Relaxed structures from a DFT study of gaseous Ru(EtCp)(dmpd); name: (2,4-dimethylpentadienyl)(ethylcyclopentadienyl)ruthenium (DER)

They can include metastable forms and fragments. An ion may have rearranged or come apart. Learned potentials proposed many of the starting structures.

The cation of Ru(EtCp)(dmpd) (14 C, 20 H and 1 Ru atoms, charge +1, doublet), relaxed in ωB97X-D3(BJ):
35
pbc="F F F"
Ru 0.113 0.07 0.011
C -0.931 1.805 0.883
C -1.901 1.021 0.182
C -3.113 0.365 0.779
C -3.354 -1.065 0.293
C -1.48 0.967 -1.189
C -0.293 1.757 -1.334
C 0.05 2.272 -0.049
H -0.956 2.023 1.951
H -3.019 0.387 1.876
H -3.984 0.998 0.532
H -2.506 -1.718 0.554
H -3.495 -1.108 -0.798
H -4.258 -1.482 0.759
H -2.001 0.449 -1.994
H 0.248 1.935 -2.263
H 0.901 2.912 0.182
C 0.304 -1.862 -0.973
C 1.496 -1.142 -1.213
C 1.903 -0.825 -2.633
C 2.228 -0.492 -0.165
C 1.912 -0.353 1.226
C 2.691 0.68 2.006
C 0.779 -0.96 1.812
H -0.301 -2.119 -1.847
H 0.204 -2.559 -0.141
H 1.029 -0.812 -3.299
H 2.577 -1.621 -2.989
H 2.434 0.133 -2.714
H 3.032 0.163 -0.514
H 3.129 1.452 1.359
H 3.512 0.171 2.537
H 2.057 1.16 2.764
H 0.5 -1.993 1.602
H 0.493 -0.611 2.808

The anion of Ru(EtCp)(dmpd) (14 C, 20 H and 1 Ru atoms, charge -1, doublet), relaxed in ωB97X-D3(BJ):
35
pbc="F F F"
Ru -0.231 0.112 -0.698
C -0.776 2.138 0.025
C -1.989 1.376 -0.006
C -2.876 1.05 1.167
C -2.115 0.561 2.401
C -2.203 0.964 -1.354
C -1.151 1.5 -2.175
C -0.265 2.228 -1.321
H -0.35 2.626 0.903
H -3.48 1.94 1.437
H -3.594 0.274 0.851
H -1.417 1.331 2.768
H -1.516 -0.328 2.146
H -2.804 0.31 3.227
H -3.045 0.362 -1.699
H -1.061 1.387 -3.256
H 0.619 2.787 -1.634
C 0.06 -1.871 -1.395
C 1.269 -1.076 -1.436
C 1.959 -0.746 -2.74
C 1.737 -0.508 -0.185
C 1.786 -1.175 1.134
C 1.919 -0.22 2.303
C 1.745 -2.508 1.353
H -0.345 -2.198 -2.364
H -0.103 -2.6 -0.592
H 1.237 -0.75 -3.573
H 2.757 -1.479 -2.976
H 2.422 0.255 -2.695
H 2.505 0.275 -0.288
H 1.069 0.479 2.314
H 2.835 0.388 2.195
H 1.969 -0.752 3.267
H 1.739 -2.913 2.372
H 1.69 -3.219 0.524
